Relaxed structures: P42/mnm IrO2(100) on P42/mnm TiO2(110)

4 cells of IrO2(100) on 3 of TiO2(110), with [001] along [1-10]; the film is strained by +2.7% and −0.8% in the plane and −0.8% along its normal. The learned potential PET-MAD placed the film on the substrate, for up to three pairs of terminations. DFT then relaxed up to 6 Å on each side of the interface, with the rest of the substrate held and the rest of the film rigid, and the same atoms of each slab alone.

The interface (24 Ir, 120 O and 36 Ti atoms), relaxed in r2SCAN+rVV10:
180
Lattice="0 6.4877 0 -8.8722 0 0 0 0 46.08" pbc="T T F"
O -8.862 6.484 6.509
O -5.905 6.484 6.509
O -2.947 6.484 6.509
Ti -7.375 0.003 7.571
Ti -4.418 0.003 7.571
Ti -1.461 0.003 7.571
O -7.389 2.026 7.637
O -4.431 2.026 7.637
O -1.474 2.026 7.637
O -7.388 4.46 7.643
O -4.43 4.46 7.643
O -1.473 4.46 7.643
Ti -8.869 3.245 7.964
Ti -5.911 3.245 7.964
Ti -2.954 3.245 7.964
O -5.915 0.003 9.047
O -2.957 0.003 9.047
O 0 0.003 9.047
O -5.915 3.242 9.761
O -2.957 3.242 9.761
O 0 3.242 9.761
Ti -8.861 6.487 10.899
Ti -5.903 6.487 10.899
Ti -2.946 6.487 10.899
O -7.394 1.298 11.008
O -4.436 1.298 11.008
O -1.479 1.298 11.008
O -7.394 5.187 11.008
O -4.437 5.187 11.008
O -1.48 5.187 11.008
Ti -7.394 3.243 11.12
Ti -4.437 3.243 11.12
Ti -1.479 3.243 11.12
O -5.915 3.244 12.296
O -2.957 3.244 12.296
O 0 3.244 12.296
O -5.915 0 13
O -2.957 0 13
O 0 0 13
Ti -7.394 0 14.27
Ti -4.436 0 14.27
Ti -1.479 0 14.27
O -7.394 1.974 14.27
O -4.436 1.974 14.27
O -1.479 1.974 14.27
Ti -5.915 3.244 14.27
Ti -2.957 3.244 14.27
Ti 0 3.244 14.27
O -7.394 4.514 14.27
O -4.436 4.514 14.27
O -1.479 4.514 14.27
O -5.915 0 15.539
O -2.957 0 15.539
O 0 0 15.539
O -5.915 3.244 16.244
O -2.957 3.244 16.244
O 0 3.244 16.244
Ti -5.915 0 17.513
Ti -2.957 0 17.513
Ti 0 0 17.513
O -7.394 1.27 17.513
O -4.436 1.27 17.513
O -1.479 1.27 17.513
Ti -7.394 3.244 17.513
Ti -4.436 3.244 17.513
Ti -1.479 3.244 17.513
O -7.394 5.218 17.513
O -4.436 5.218 17.513
O -1.479 5.218 17.513
O -5.915 3.244 18.783
O -2.957 3.244 18.783
O 0 3.244 18.783
O -5.915 0 19.487
O -2.957 0 19.487
O 0 0 19.487
Ti -4.436 6.441 20.696
Ti -1.482 6.443 20.681
Ti -7.391 6.47 20.668
O -7.399 1.954 20.769
O -4.434 1.952 20.759
O -1.464 1.954 20.77
Ti -2.954 3.188 20.774
O -7.4 4.532 20.776
O -4.434 4.533 20.764
O -1.463 4.532 20.777
Ti -8.86 3.227 20.913
Ti -5.922 3.225 20.878
O -8.865 0.009 22.003
O -5.919 0.003 22.032
O -2.969 0.003 22.04
O -5.943 3.231 22.735
O -2.934 3.228 22.676
O -8.819 3.227 22.816
Ti -0.008 6.484 23.806
Ti -5.939 6.473 23.85
Ti -2.961 6.47 23.865
Ti -4.464 3.224 24.04
O -1.468 5.245 24.02
O -7.418 1.235 24.116
O -4.457 1.208 24.137
O -1.475 1.224 24.056
Ti -1.578 3.234 24.114
O -7.422 5.237 24.087
O -4.458 5.264 24.102
Ti -7.502 3.234 24.365
O -3.026 3.266 25.132
O -5.814 3.265 25.306
O -0.096 3.26 25.47
O -2.087 5.01 26.633
O -2.104 1.593 26.656
O -6.918 1.615 26.811
O -6.89 4.995 26.779
Ir -6.014 3.301 27.401
Ir -1.31 3.297 27.4
Ir -5.958 0.059 27.543
Ir -1.365 0.056 27.568
O -4.967 1.692 28.158
O -4.963 4.91 28.155
O -0.481 1.691 28.307
O -0.475 4.908 28.299
O -2.702 3.304 28.807
O -2.761 0.06 28.852
O -7.153 0.06 29.01
O -7.091 3.305 29.021
Ir -3.632 1.697 29.611
Ir -3.63 4.909 29.61
Ir -8.053 1.696 29.733
Ir -8.053 4.911 29.732
O -4.502 0.059 30.452
O -0.07 0.059 30.508
O -4.477 3.304 30.459
O -0.041 3.304 30.535
O -6.689 1.678 31.12
O -2.282 1.681 31.059
O -6.69 4.928 31.12
O -2.282 4.926 31.059
Ir -5.828 0.059 31.908
Ir -1.424 0.059 31.897
Ir -5.825 3.303 31.905
Ir -1.422 3.303 31.9
O -4.982 1.681 32.72
O -0.546 1.681 32.72
O -4.982 4.924 32.72
O -0.546 4.924 32.72
O -7.201 0.06 33.302
O -2.765 0.06 33.302
O -7.201 3.304 33.302
O -2.765 3.304 33.302
Ir -8.062 1.686 34.121
Ir -3.626 1.686 34.121
Ir -8.062 4.93 34.121
Ir -3.626 4.93 34.121
O -4.476 0.063 34.96
O -0.04 0.063 34.96
O -4.476 3.307 34.96
O -0.04 3.307 34.96
O -6.69 1.685 35.511
O -2.254 1.685 35.511
O -6.69 4.929 35.511
O -2.254 4.929 35.511
Ir -5.843 0.064 36.357
Ir -1.407 0.064 36.357
Ir -5.843 3.308 36.357
Ir -1.407 3.308 36.357
O -4.993 1.685 37.2
O -0.557 1.685 37.2
O -4.993 4.929 37.2
O -0.557 4.929 37.2
O -7.193 0.063 37.746
O -2.757 0.063 37.746
O -7.193 3.307 37.746
O -2.757 3.307 37.746
Ir -8.104 1.684 38.571
Ir -3.667 1.684 38.571
Ir -8.104 4.928 38.571
Ir -3.667 4.928 38.571
O -8.669 0.063 39.531
O -4.233 0.063 39.531
O -8.669 3.307 39.531
O -4.233 3.307 39.531

The strained slab of P42/mnm IrO2(100) alone (24 Ir and 48 O atoms), relaxed in r2SCAN+rVV10:
72
Lattice="0 6.4877 0 -8.8722 0 0 0 0 26.88" pbc="T T F"
O -6.543 1.672 7
O -2.107 1.672 7
O -6.543 4.916 7
O -2.107 4.916 7
Ir -1.422 0.05 7.897
Ir -5.858 0.05 7.896
Ir -5.858 3.294 7.896
Ir -1.422 3.294 7.896
O -4.947 1.672 8.698
O -0.511 1.672 8.697
O -4.947 4.916 8.698
O -0.511 4.916 8.697
O -7.166 0.051 9.299
O -2.73 0.05 9.3
O -7.166 3.295 9.3
O -2.73 3.294 9.299
Ir -8.044 1.673 10.104
Ir -3.608 1.672 10.104
Ir -8.044 4.916 10.104
Ir -3.608 4.916 10.104
O -4.456 0.05 10.936
O -0.02 0.051 10.936
O -4.456 3.294 10.936
O -0.02 3.294 10.936
O -6.668 1.673 11.507
O -2.232 1.673 11.507
O -6.668 4.917 11.507
O -2.232 4.917 11.507
Ir -5.819 0.051 12.335
Ir -1.383 0.051 12.335
Ir -5.819 3.294 12.335
Ir -1.383 3.294 12.335
O -4.962 1.673 13.151
O -0.526 1.673 13.151
O -4.962 4.916 13.151
O -0.526 4.916 13.151
O -7.181 0.052 13.734
O -2.745 0.052 13.734
O -7.181 3.296 13.734
O -2.745 3.296 13.734
Ir -8.042 1.678 14.553
Ir -3.606 1.678 14.553
Ir -8.042 4.922 14.553
Ir -3.606 4.922 14.553
O -4.456 0.055 15.392
O -0.02 0.055 15.392
O -4.456 3.299 15.392
O -0.02 3.299 15.392
O -6.67 1.677 15.943
O -2.234 1.677 15.943
O -6.67 4.921 15.943
O -2.234 4.921 15.943
Ir -5.823 0.056 16.789
Ir -1.387 0.056 16.789
Ir -5.823 3.3 16.789
Ir -1.387 3.3 16.789
O -4.973 1.677 17.632
O -0.537 1.677 17.632
O -4.973 4.921 17.632
O -0.537 4.921 17.632
O -7.173 0.055 18.178
O -2.737 0.055 18.178
O -7.173 3.299 18.178
O -2.737 3.299 18.178
Ir -8.083 1.676 19.003
Ir -3.647 1.676 19.003
Ir -8.083 4.92 19.003
Ir -3.647 4.92 19.003
O -8.649 0.055 19.963
O -4.213 0.055 19.963
O -8.649 3.299 19.963
O -4.213 3.299 19.963
